Relaxed structures from a DFT study of interstitial H in amorphous Ga-Zn oxide (Ga:Zn = 2:1)

They can include metastable forms and reference structures, such as a clean host or a free molecule. Learned potentials proposed many of the starting structures, and made any amorphous part.

A periodic cell (Ga48HO96Zn24, charge +1), relaxed in HSE06:
169
Lattice="12.9388 0 0 0 12.9388 0 0 0 12.9388" pbc="T T T"
O 10.185 12.395 0.003
Zn 0.498 2.967 0.077
O 1.296 8.766 0.137
O 7.423 1.167 0.176
O 3.847 5.369 0.165
Ga 5.477 4.485 0.26
O 4.341 8.288 0.329
O 8.967 4.789 0.414
Zn 3.745 12.697 0.516
Ga 9.117 0.78 0.737
O 6.963 9.338 0.931
Ga 5.186 9.796 0.922
O 11.827 10.144 1.111
O 6.145 5.93 1.175
Ga 10.102 6.058 1.208
Ga 1.002 7.335 1.246
O 5.287 2.995 1.283
O 10.278 2.049 1.445
Ga 4.411 6.794 1.392
O 1.84 12.472 1.362
Ga 6.227 1.461 1.525
Ga 10.544 11.519 1.617
O 9.784 7.793 1.677
O 4.933 0.237 1.895
O 0.423 2.548 1.937
O 2.584 7.059 2.139
Ga 11.842 1.522 2.211
O 12.014 12.604 2.204
Zn 8.274 8.848 2.254
Ga 11.232 8.823 2.338
O 9.01 12.639 2.278
O 10.812 4.976 2.449
O 12.547 7.513 2.383
O 4.769 10.007 2.676
O 9.774 10.185 2.682
Ga 0.728 11.95 2.727
O 2.909 4.15 2.84
Zn 6.629 5.526 3.017
Zn 4.474 3.217 3.147
O 7.128 1.453 3.214
Ga 1.185 3.618 3.209
O 4.821 6.594 3.275
O 1.222 10.234 3.315
Ga 2.653 5.871 3.544
Zn 3.111 10.135 3.52
Ga 7.808 12.683 3.645
O 0.863 5.317 3.747
O 8.29 6.185 3.692
Zn 4.713 12.86 3.799
Ga 9.672 4.972 3.859
O 11.592 1.82 4.018
O 5.963 4.059 4.04
O 7.483 9.008 4.019
Ga 5.949 9.952 4.13
Zn 9.724 1.783 4.196
Zn 12.398 6.528 4.168
O 11.548 9.203 4.225
O 6.373 11.742 4.238
O 0.731 12.831 4.427
O 4.728 1.723 4.619
O 8.964 3.427 4.569
Zn 9.856 10.051 4.601
Ga 6.541 2.499 4.7
Ga 0.348 9.343 4.748
O 3.412 11.694 4.683
O 1.299 2.781 4.849
O 8.918 0.265 5.021
Ga 4.784 7.136 5.011
Ga 0.037 1.454 5.125
O 10.84 5.805 5.076
Zn 7.824 7.435 5.095
O 4.676 9.004 5.184
O 3.161 6.287 5.305
O 0.718 7.669 5.397
Ga 1.873 11.996 5.641
O 6.216 6.801 6.072
O 0.931 10.485 6.106
O 9.072 10.672 6.154
H 4.126 11.331 6.171
Zn 3.764 1.703 6.286
O 7.13 2.29 6.412
Zn 8.826 3.323 6.541
Ga 9.911 6.226 6.542
O 9.226 7.934 6.479
Ga 1.143 3.57 6.56
Ga 1.891 6.705 6.602
O 2.243 0.472 6.749
Ga 9.016 12.438 6.666
O 12.691 2.262 6.799
O 8.388 5.183 6.776
O 0.598 5.287 7.008
O 2.876 3.251 7.089
Zn 4.321 9.12 7.149
O 4.195 11.043 7.111
Ga 6.77 5.752 7.483
Ga 9.186 9.446 7.529
O 10.57 12.746 7.523
O 2.508 8.223 7.612
Zn 0.927 9.321 7.659
O 4.903 0.984 7.804
O 7.554 12.639 7.799
Ga 6.706 1.368 7.929
O 9.837 2.486 7.882
Ga 11.402 1.459 8.002
O 10.694 5.688 8.106
O 5.651 4.502 8.226
O 2.941 5.793 8.183
O 12.792 0.101 8.361
Ga 3.805 4.206 8.356
Ga 12.493 5.975 8.431
O 12.788 7.759 8.408
Ga 4.257 12.335 8.428
Ga 1.535 0.662 8.468
O 10.678 9.99 8.46
O 4.944 8.017 8.581
O 7.715 9.78 8.566
Ga 11.649 11.628 8.735
O 7.619 6.674 8.872
Ga 3.354 7.317 9.133
O 0.163 10.341 9.122
Ga 7.27 11.432 9.215
Ga 9.338 6.185 9.342
Zn 6.673 8.282 9.342
O 2.674 12.43 9.332
O 1.524 2.169 9.51
Ga 11.769 8.856 9.488
O 7.2 2.082 9.578
O 5.438 11.556 9.613
O 11.524 2.095 9.808
Zn 9.575 2.944 9.751
O 10.278 7.64 9.912
O 4.07 3.304 10.013
Zn 6.047 3.598 9.982
O 12.83 5.238 10.072
Zn 0.043 3.279 10.246
Zn 1.74 10.905 10.16
O 9.099 4.724 10.422
O 11.029 12.17 10.4
O 3.222 9.669 10.494
O 7.993 12.104 10.71
O 2.824 6.839 10.83
Ga 2.784 2.293 10.862
O 6.248 9.226 11.008
Ga 4.835 10.418 10.955
Zn 7.769 1.016 11.13
Ga 11.23 0.843 11.244
O 11.843 9.018 11.338
Zn 9.61 11.287 11.389
O 9.625 1.821 11.616
O 1.836 3.655 11.749
O 6.479 4.429 11.665
Ga 10.19 8.048 11.727
Ga 12.338 5.595 11.837
O 8.291 7.162 11.84
O 0.813 11.338 11.827
Ga 8.057 5.343 11.879
Ga 2.453 5.408 11.946
Zn 2.868 8.465 11.989
O 2.753 0.871 12.068
O 9.202 9.561 12.064
O 11.921 3.85 12.198
Ga 7.528 8.809 12.226
O 12.708 1.156 12.371
O 11.036 6.616 12.574
Ga 12.887 9.896 12.565
Ga 1.157 12.932 12.624
O 4.649 11.102 12.672
Zn 10.188 3.36 12.915
O 0.909 5.98 12.856

A periodic cell (Ga48HO96Zn24, charge +1), relaxed in r2SCAN:
169
Lattice="12.9388 0 0 0 12.9388 0 0 0 12.9388" pbc="T T T"
Zn 0.495 2.93 0.127
Zn 10.248 3.36 0.089
O 1.305 8.812 0.143
O 7.428 1.213 0.168
O 3.84 5.401 0.185
Ga 5.459 4.493 0.266
O 4.312 8.311 0.33
O 8.975 4.768 0.461
Zn 3.743 12.688 0.48
Ga 9.147 0.834 0.718
O 6.959 9.314 0.934
Ga 5.193 9.809 0.911
O 11.847 10.163 1.1
O 6.161 5.942 1.157
Ga 10.107 6.055 1.237
O 1.83 12.325 1.204
O 5.252 3.004 1.29
Ga 1.01 7.376 1.251
Ga 4.422 6.826 1.412
Ga 6.21 1.469 1.501
O 10.35 2.023 1.533
Ga 10.491 11.514 1.585
O 9.777 7.794 1.681
O 4.93 0.222 1.857
O 0.407 2.523 1.992
O 2.581 7.089 2.176
O 8.948 12.594 2.188
O 11.952 12.551 2.244
Zn 8.258 8.833 2.265
Ga 11.23 8.834 2.334
Ga 11.869 1.468 2.395
O 12.538 7.507 2.381
O 10.843 4.969 2.473
Ga 0.667 11.804 2.522
O 4.788 10.037 2.672
O 9.763 10.169 2.666
O 2.895 4.179 2.837
Zn 6.636 5.57 3.01
O 7.096 1.466 3.195
Zn 4.476 3.267 3.151
O 1.19 10.135 3.189
Ga 1.193 3.577 3.262
O 4.919 6.708 3.266
Zn 3.068 10.211 3.325
Ga 2.578 5.882 3.561
Ga 7.849 12.739 3.622
O 8.315 6.173 3.698
O 0.822 5.277 3.805
Zn 4.787 12.885 3.777
Ga 9.681 4.941 3.874
O 1.054 0.04 3.996
O 5.982 4.093 4.041
O 7.478 9.019 4.03
H 2.031 12.779 4.102
Zn 12.363 6.52 4.155
O 11.548 9.231 4.222
Ga 5.95 9.995 4.154
O 6.41 11.781 4.249
O 11.809 1.609 4.253
O 3.268 11.844 4.417
O 4.715 1.75 4.599
Zn 9.983 1.8 4.552
O 9.02 3.376 4.6
Zn 9.832 10.053 4.586
Ga 6.553 2.514 4.678
Ga 0.373 9.334 4.698
O 1.422 2.786 4.914
O 8.95 0.278 5.023
Ga 4.777 7.212 5.006
O 10.845 5.778 5.099
Zn 7.815 7.431 5.087
O 4.679 9.081 5.23
Ga 0.406 1.272 5.296
O 3.169 6.308 5.286
O 0.707 7.657 5.37
O 0.985 10.476 6.047
Ga 2.424 11.634 6.039
O 6.203 6.826 6.071
O 9.037 10.661 6.14
Zn 3.721 1.73 6.232
O 7.107 2.285 6.407
O 1.975 0.483 6.55
O 9.216 7.923 6.473
Zn 8.782 3.328 6.584
Ga 1.143 3.605 6.6
Ga 9.899 6.214 6.554
Ga 1.886 6.707 6.589
Ga 9.004 12.425 6.662
O 8.359 5.182 6.759
O 12.789 2.24 6.895
O 0.584 5.311 7.018
O 2.87 3.21 7.148
Zn 4.257 9.217 7.168
O 3.724 11.064 7.199
Ga 6.742 5.759 7.47
Ga 9.151 9.435 7.518
O 10.59 12.747 7.471
O 2.463 8.219 7.605
Zn 0.857 9.284 7.598
O 4.843 0.936 7.729
O 7.536 12.634 7.789
Ga 6.651 1.351 7.909
O 9.826 2.48 7.886
Ga 11.401 1.468 8.023
O 10.662 5.646 8.125
O 5.658 4.484 8.224
O 2.961 5.796 8.164
Ga 1.471 0.774 8.406
Ga 3.809 4.204 8.378
Ga 12.463 5.966 8.447
O 12.722 7.756 8.371
O 12.756 0.13 8.483
O 10.623 9.997 8.467
Ga 4.202 12.316 8.453
O 4.911 8.085 8.568
O 7.68 9.78 8.556
Ga 11.614 11.629 8.723
O 7.588 6.672 8.872
Ga 3.335 7.335 9.118
O 0.126 10.336 9.056
Ga 7.265 11.437 9.217
Zn 6.648 8.28 9.327
O 2.603 12.558 9.312
Ga 9.304 6.176 9.356
O 1.496 2.254 9.498
Ga 11.727 8.855 9.472
O 7.159 2.054 9.563
O 5.416 11.524 9.574
O 11.465 2.11 9.844
Zn 9.597 2.962 9.773
O 10.243 7.638 9.911
O 4.077 3.32 10.037
Zn 6.061 3.601 9.988
Zn 1.716 10.937 10.044
O 12.822 5.245 10.091
Zn 12.937 3.275 10.302
O 9.078 4.711 10.44
O 10.949 12.172 10.371
O 3.181 9.695 10.465
O 7.947 12.112 10.733
O 2.818 6.85 10.823
Ga 2.767 2.311 10.854
Ga 4.818 10.393 10.934
O 6.232 9.201 11.003
Zn 7.759 1.039 11.139
Ga 11.202 0.812 11.278
O 11.834 8.996 11.324
Zn 9.572 11.278 11.386
O 9.623 1.827 11.707
O 6.478 4.409 11.678
Ga 10.176 8.036 11.735
O 0.745 11.335 11.696
O 1.835 3.653 11.798
Ga 8.059 5.315 11.923
Ga 12.347 5.606 11.863
O 8.293 7.14 11.852
O 2.772 0.864 12.027
Ga 2.452 5.414 11.956
Zn 2.852 8.483 11.969
O 9.19 9.557 12.076
O 11.94 3.854 12.234
Ga 7.515 8.785 12.225
O 12.738 1.16 12.313
Ga 12.88 9.906 12.521
Ga 1.171 12.908 12.498
O 11.029 6.612 12.592
O 4.662 11.104 12.643
O 0.919 6.017 12.867
O 10.211 12.419 12.904

A periodic cell (Ga48HO96Zn24, charge +1), relaxed in HSE06:
169
Lattice="12.9388 0 0 0 12.9388 0 0 0 12.9388" pbc="T T T"
Zn 0.487 2.933 0.127
Zn 10.243 3.355 0.103
O 1.289 8.79 0.132
O 7.451 1.207 0.185
O 3.843 5.392 0.166
Ga 5.468 4.502 0.261
O 4.315 8.309 0.336
O 8.976 4.777 0.436
Zn 3.753 12.692 0.472
Ga 9.153 0.814 0.748
O 6.966 9.316 0.92
Ga 5.203 9.801 0.91
O 11.836 10.149 1.094
O 6.136 5.942 1.182
Ga 10.098 6.061 1.227
Ga 1.002 7.36 1.246
O 1.839 12.34 1.202
O 5.281 3.01 1.28
Ga 4.406 6.815 1.402
Ga 6.227 1.474 1.505
O 10.361 2.008 1.53
Ga 10.507 11.508 1.596
O 9.779 7.79 1.701
O 4.93 0.247 1.852
O 0.4 2.541 1.999
O 2.575 7.069 2.151
O 11.976 12.547 2.231
O 8.967 12.596 2.225
Ga 11.233 8.829 2.333
Zn 8.263 8.851 2.26
Ga 11.882 1.462 2.393
O 12.54 7.508 2.381
O 10.816 4.96 2.452
Ga 0.693 11.821 2.529
O 4.794 10.028 2.668
O 9.772 10.171 2.675
O 2.902 4.164 2.842
Zn 6.618 5.545 3.027
Zn 4.479 3.243 3.133
O 7.087 1.457 3.212
O 1.201 10.152 3.193
Ga 1.195 3.597 3.261
O 4.838 6.643 3.283
Zn 3.08 10.213 3.338
Ga 2.633 5.878 3.552
Ga 7.847 12.737 3.639
O 8.298 6.148 3.71
O 0.857 5.3 3.792
Zn 4.79 12.877 3.768
Ga 9.687 4.947 3.873
O 1.071 0.05 4.001
O 5.974 4.062 4.046
O 7.455 8.998 4.015
H 2.041 12.785 4.112
O 11.808 1.569 4.247
Zn 12.395 6.529 4.168
O 11.569 9.246 4.212
Ga 5.948 9.987 4.152
O 6.41 11.769 4.239
O 3.267 11.846 4.423
O 4.703 1.733 4.608
Zn 9.986 1.785 4.551
O 9.075 3.384 4.626
Zn 9.874 10.069 4.596
Ga 6.517 2.487 4.7
Ga 0.384 9.347 4.694
O 1.396 2.806 4.914
O 8.937 0.28 5.041
Ga 4.771 7.202 5.016
O 10.844 5.812 5.082
Zn 7.813 7.428 5.084
O 4.681 9.067 5.226
Ga 0.404 1.284 5.291
O 3.158 6.32 5.299
O 0.704 7.68 5.389
O 0.993 10.482 6.045
Ga 2.423 11.642 6.042
O 6.2 6.812 6.065
O 9.054 10.666 6.139
Zn 3.712 1.723 6.247
O 7.098 2.282 6.418
Ga 9.901 6.223 6.541
O 9.212 7.928 6.474
O 1.971 0.486 6.551
Zn 8.772 3.334 6.59
Ga 1.139 3.608 6.604
Ga 1.88 6.711 6.593
Ga 8.995 12.424 6.673
O 8.366 5.193 6.772
O 12.785 2.243 6.887
O 0.587 5.314 7.029
O 2.868 3.222 7.139
Zn 4.236 9.217 7.164
O 3.722 11.068 7.195
Ga 6.745 5.761 7.47
Ga 9.151 9.439 7.516
O 10.563 12.755 7.503
O 2.452 8.213 7.617
Zn 0.844 9.282 7.591
O 4.838 0.923 7.731
O 7.524 12.631 7.789
Ga 6.64 1.344 7.918
O 9.838 2.5 7.895
Ga 11.398 1.473 8.017
O 10.663 5.671 8.112
O 5.655 4.495 8.226
O 2.959 5.793 8.167
O 12.747 0.124 8.445
Ga 1.462 0.76 8.405
Ga 3.811 4.208 8.37
Ga 12.457 5.975 8.448
O 12.716 7.76 8.379
O 7.679 9.789 8.546
O 10.62 10.002 8.467
Ga 4.197 12.308 8.457
O 4.896 8.089 8.567
Ga 11.607 11.634 8.734
O 7.584 6.682 8.865
Ga 3.332 7.325 9.117
O 0.12 10.34 9.053
Ga 7.256 11.438 9.215
Ga 9.3 6.19 9.336
Zn 6.636 8.291 9.313
O 2.594 12.544 9.302
O 1.503 2.239 9.489
Ga 11.724 8.863 9.469
O 7.117 2.034 9.576
O 5.411 11.525 9.578
O 11.495 2.112 9.835
Zn 9.639 2.979 9.782
O 10.242 7.641 9.903
O 4.066 3.321 10.027
Zn 6.049 3.598 9.992
O 12.802 5.248 10.09
Zn 1.709 10.931 10.057
Zn 0.021 3.284 10.294
O 9.078 4.726 10.417
O 10.968 12.178 10.388
O 3.185 9.709 10.489
O 7.952 12.11 10.72
Ga 2.766 2.311 10.846
O 2.816 6.846 10.82
Ga 4.823 10.398 10.944
O 6.234 9.205 11
Zn 7.77 1.035 11.142
Ga 11.214 0.829 11.267
O 11.831 8.998 11.317
Zn 9.57 11.291 11.395
O 9.635 1.83 11.683
O 6.48 4.429 11.673
Ga 10.176 8.036 11.721
O 0.749 11.328 11.715
O 1.826 3.653 11.78
O 8.293 7.143 11.849
Ga 8.068 5.321 11.899
Ga 2.447 5.412 11.95
Ga 12.336 5.601 11.863
O 2.772 0.865 12.015
Zn 2.852 8.479 11.972
O 9.191 9.553 12.058
O 11.933 3.856 12.238
Ga 7.521 8.788 12.213
O 12.745 1.157 12.31
Ga 12.875 9.896 12.522
Ga 1.175 12.907 12.497
O 11.026 6.619 12.587
O 4.677 11.102 12.652
O 0.912 6.008 12.857
O 10.196 12.407 12.925

A periodic cell (Ga48HO96Zn24, charge +1), relaxed in r2SCAN:
169
Lattice="12.9388 0 0 0 12.9388 0 0 0 12.9388" pbc="T T T"
O 10.188 12.401 0.034
Zn 0.516 2.973 0.099
Zn 10.237 3.375 0.061
O 7.485 1.223 0.193
O 3.824 5.376 0.19
O 1.314 8.809 0.16
Ga 5.462 4.506 0.257
O 4.319 8.282 0.296
O 8.958 4.774 0.447
Zn 3.76 12.675 0.446
Ga 9.166 0.814 0.792
O 6.967 9.353 0.871
Ga 5.188 9.794 0.858
O 11.777 10.108 1.077
O 6.139 5.957 1.168
Ga 10.092 6.06 1.227
O 5.3 3.017 1.299
Ga 1.002 7.366 1.254
Ga 4.393 6.82 1.407
O 1.892 12.428 1.377
Ga 6.235 1.472 1.498
O 10.373 2.05 1.496
Ga 10.585 11.527 1.644
O 9.734 7.779 1.72
O 5.012 0.166 1.783
O 0.494 2.516 1.952
O 2.576 7.104 2.186
Zn 8.248 8.91 2.22
O 12.084 12.562 2.241
Ga 11.924 1.48 2.282
O 12.496 7.447 2.338
Ga 11.213 8.802 2.33
O 10.81 4.936 2.448
O 9.066 12.708 2.362
O 4.78 9.929 2.626
O 9.759 10.201 2.676
Ga 0.83 11.916 2.813
O 2.945 4.17 2.874
Zn 6.595 5.597 3.015
Zn 4.553 3.271 3.158
Ga 1.217 3.587 3.245
O 1.141 10.088 3.198
O 7.003 1.454 3.264
O 4.846 6.625 3.294
Zn 3.033 10.015 3.29
Ga 2.622 5.881 3.573
Zn 4.684 12.711 3.636
O 8.281 6.11 3.74
Ga 7.808 12.729 3.68
O 0.846 5.278 3.775
Ga 9.685 4.939 3.862
O 7.471 9.014 4.001
O 11.806 1.773 4.123
O 6.026 4.051 4.068
Zn 12.375 6.507 4.146
Ga 5.909 9.956 4.13
H 3.11 1.589 4.168
O 11.504 9.116 4.222
O 6.37 11.748 4.212
O 3.323 11.608 4.344
O 4.06 1.618 4.373
Zn 10.009 1.678 4.448
O 0.891 12.698 4.497
Ga 7.154 2.776 4.596
O 9.001 3.308 4.58
Zn 9.829 10.004 4.588
Ga 0.327 9.31 4.725
O 1.408 2.737 4.88
Ga 4.773 7.17 5.048
O 8.86 0.347 5.103
O 10.853 5.72 5.093
Zn 7.818 7.449 5.073
O 4.692 9.023 5.223
Ga 0.286 1.285 5.265
O 3.164 6.282 5.322
O 0.701 7.612 5.337
Ga 2.203 11.775 5.794
O 6.236 6.772 6.048
O 0.896 10.441 6.067
O 9.082 10.671 6.141
Zn 3.731 1.688 6.346
O 7.124 2.352 6.401
Ga 9.911 6.217 6.538
O 9.236 7.928 6.452
Ga 1.171 3.574 6.579
Ga 1.858 6.706 6.591
O 2.094 0.541 6.681
Zn 8.84 3.314 6.746
O 8.385 5.148 6.719
Ga 9.066 12.423 6.698
O 12.748 2.253 6.847
O 0.59 5.28 7.023
O 2.925 3.282 7.089
Zn 4.143 9.303 7.116
O 3.5 11.096 7.105
Ga 6.77 5.729 7.458
Ga 9.199 9.438 7.52
O 10.672 12.752 7.458
O 2.438 8.211 7.596
Zn 0.905 9.358 7.646
O 4.91 0.872 7.668
O 7.597 12.643 7.806
Ga 6.691 1.347 7.882
O 9.874 2.439 7.982
Ga 11.476 1.465 8.061
O 10.667 5.659 8.114
O 5.672 4.494 8.243
O 2.958 5.809 8.197
Ga 4.16 12.252 8.341
Ga 3.818 4.229 8.39
Ga 12.472 5.984 8.434
O 12.738 7.773 8.354
O 12.809 0.134 8.546
Ga 1.549 0.72 8.465
O 4.89 8.155 8.498
O 10.667 10.009 8.47
O 7.731 9.782 8.554
O 7.615 6.688 8.826
Ga 11.656 11.634 8.754
Ga 3.346 7.373 9.103
O 0.159 10.357 9.133
Zn 6.631 8.296 9.241
Ga 7.265 11.432 9.21
Ga 9.32 6.204 9.357
O 2.699 12.573 9.428
O 1.562 2.263 9.465
Ga 11.768 8.863 9.482
O 5.403 11.459 9.462
O 7.143 2.031 9.558
O 11.582 2.146 9.87
Zn 9.697 2.983 9.853
O 10.273 7.651 9.907
O 4.095 3.306 10.037
Zn 6.072 3.578 9.99
O 12.821 5.283 10.09
Zn 1.734 10.99 10.135
Zn 0.108 3.335 10.268
O 9.09 4.731 10.43
O 3.161 9.67 10.442
O 10.958 12.206 10.392
O 7.924 12.1 10.746
O 2.844 6.861 10.813
Ga 2.792 2.288 10.859
O 6.221 9.186 10.949
Ga 4.807 10.378 10.866
Zn 7.806 1.037 11.127
Ga 11.259 0.85 11.275
O 11.864 9.001 11.334
Zn 9.574 11.313 11.412
O 9.652 1.844 11.645
O 1.827 3.671 11.736
O 6.479 4.421 11.671
Ga 10.196 8.062 11.727
O 8.298 7.15 11.824
O 0.786 11.368 11.815
Ga 8.059 5.332 11.903
Ga 2.46 5.428 11.926
Ga 12.342 5.628 11.864
Zn 2.841 8.483 11.963
O 9.191 9.568 12.036
O 2.737 0.904 12.105
O 11.938 3.883 12.248
Ga 7.516 8.799 12.164
O 12.712 1.163 12.422
O 11.02 6.631 12.597
Ga 12.888 9.912 12.561
O 4.636 11.081 12.586
Ga 1.156 12.93 12.678
O 0.93 6.02 12.853

A periodic cell (Ga48HO96Zn24, charge +1), relaxed in HSE06:
169
Lattice="12.9388 0 0 0 12.9388 0 0 0 12.9388" pbc="T T T"
Zn 10.213 3.329 0.042
Zn 0.511 2.966 0.073
O 1.355 8.735 0.131
O 3.824 5.363 0.179
O 10.065 12.303 0.211
O 7.541 1.222 0.288
Ga 5.457 4.488 0.256
O 4.353 8.271 0.316
O 8.972 4.77 0.432
Zn 3.793 12.664 0.405
O 6.981 9.38 0.846
Ga 5.197 9.805 0.852
Ga 9.149 0.737 0.99
O 11.851 9.988 1.052
O 6.133 5.925 1.168
Ga 10.075 6.066 1.235
O 5.3 3.01 1.309
Ga 1.021 7.326 1.251
Ga 4.408 6.8 1.406
O 1.973 12.462 1.381
Ga 6.235 1.476 1.538
O 10.44 1.988 1.452
Ga 10.848 11.451 1.621
O 5.041 0.142 1.756
O 9.746 7.796 1.762
O 0.536 2.5 1.929
Ga 12.002 1.417 2.232
O 2.59 7.063 2.187
Zn 8.303 9.029 2.186
O 12.272 12.516 2.2
Ga 11.254 8.746 2.346
O 12.53 7.402 2.354
O 10.778 4.949 2.46
O 4.785 10.018 2.606
O 9.048 0.063 2.722
O 9.817 10.316 2.657
O 2.954 4.16 2.903
Ga 1.118 11.905 2.942
Zn 6.6 5.61 3.02
Zn 4.562 3.249 3.179
Ga 1.232 3.564 3.228
O 1.207 10.009 3.221
O 4.891 6.688 3.275
O 6.818 1.499 3.38
Zn 3.11 9.844 3.485
Ga 2.598 5.862 3.581
Zn 4.562 12.71 3.579
O 0.844 5.24 3.778
O 8.283 6.112 3.752
Ga 9.664 4.914 3.877
Ga 7.635 12.816 3.897
Zn 9.802 1.534 4.016
O 11.671 1.749 4.033
O 7.482 9.07 3.971
O 5.979 4.11 4.112
Ga 5.913 9.959 4.085
O 3.003 11.734 4.12
H 3.046 1.661 4.247
Zn 12.369 6.453 4.164
O 11.524 9.126 4.204
O 6.22 11.767 4.298
O 4.004 1.619 4.386
O 8.966 3.268 4.526
Zn 9.929 10.135 4.565
O 0.706 12.674 4.615
Ga 7.102 2.846 4.669
Ga 0.351 9.273 4.717
O 1.335 2.691 4.854
Ga 4.771 7.169 5.026
Zn 7.841 7.496 5.039
O 10.833 5.7 5.104
O 4.563 9.045 5.093
Ga 0.092 1.325 5.194
O 8.711 0.479 5.266
O 3.162 6.297 5.304
O 0.685 7.577 5.357
Ga 2.133 11.821 5.793
O 6.237 6.848 6.04
O 0.932 10.395 6.065
O 9.147 10.731 6.129
Zn 3.76 1.69 6.378
O 9.238 7.949 6.445
O 7.071 2.454 6.475
Ga 9.887 6.229 6.531
Ga 1.161 3.531 6.56
Ga 1.863 6.681 6.603
O 2.171 0.523 6.736
Zn 8.893 3.281 6.669
O 8.382 5.135 6.681
O 12.716 2.235 6.822
Ga 9.075 12.469 6.753
O 3.598 11.144 6.934
O 2.927 3.308 7.049
O 0.594 5.242 7.038
Zn 4.092 9.312 7.07
Ga 6.782 5.739 7.416
Ga 9.216 9.473 7.491
O 10.665 12.751 7.545
O 2.423 8.214 7.592
Zn 0.859 9.33 7.644
O 4.937 0.882 7.698
Ga 6.71 1.377 7.923
O 7.608 12.672 7.862
O 9.88 2.449 7.976
Ga 11.476 1.469 8.061
O 10.647 5.678 8.105
O 5.659 4.556 8.241
O 2.959 5.832 8.168
O 12.713 7.759 8.348
Ga 4.173 12.237 8.278
Ga 3.815 4.25 8.36
Ga 12.453 5.971 8.421
Ga 1.56 0.672 8.48
O 4.878 8.19 8.45
O 7.744 9.817 8.518
O 10.665 10.015 8.49
O 12.808 0.134 8.58
O 7.624 6.707 8.78
Ga 11.655 11.637 8.82
Ga 3.355 7.391 9.086
O 0.153 10.344 9.147
Zn 6.633 8.323 9.175
Ga 7.263 11.441 9.227
O 1.597 2.234 9.441
Ga 9.306 6.215 9.352
O 5.398 11.43 9.422
O 2.712 12.484 9.382
Ga 11.754 8.848 9.481
O 7.141 2.044 9.606
O 11.626 2.193 9.838
Zn 9.678 2.996 9.829
O 10.273 7.64 9.918
O 4.087 3.326 10.006
Zn 6.064 3.605 9.976
O 12.803 5.293 10.088
Zn 0.17 3.361 10.225
Zn 1.748 10.948 10.15
O 9.068 4.747 10.416
O 3.182 9.623 10.43
O 10.986 12.213 10.48
Ga 2.81 2.285 10.84
O 2.882 6.827 10.79
Ga 4.818 10.36 10.835
O 7.911 12.098 10.773
O 6.238 9.173 10.916
Ga 11.304 0.923 11.214
Zn 7.842 1.039 11.177
O 11.884 8.974 11.325
Zn 9.556 11.34 11.477
O 9.677 1.851 11.577
O 1.826 3.664 11.701
O 6.478 4.417 11.678
Ga 10.206 8.054 11.729
O 8.299 7.144 11.842
Ga 8.055 5.329 11.904
Ga 2.464 5.417 11.912
Ga 12.328 5.61 11.871
O 0.836 11.335 11.85
Zn 2.902 8.436 11.958
O 9.199 9.553 12.018
O 2.746 0.893 12.067
Ga 7.52 8.796 12.144
O 11.926 3.874 12.258
O 12.725 1.135 12.418
Ga 0.017 9.845 12.53
O 4.651 11.06 12.549
O 11.025 6.635 12.618
Ga 1.178 12.912 12.703
O 0.932 5.989 12.842
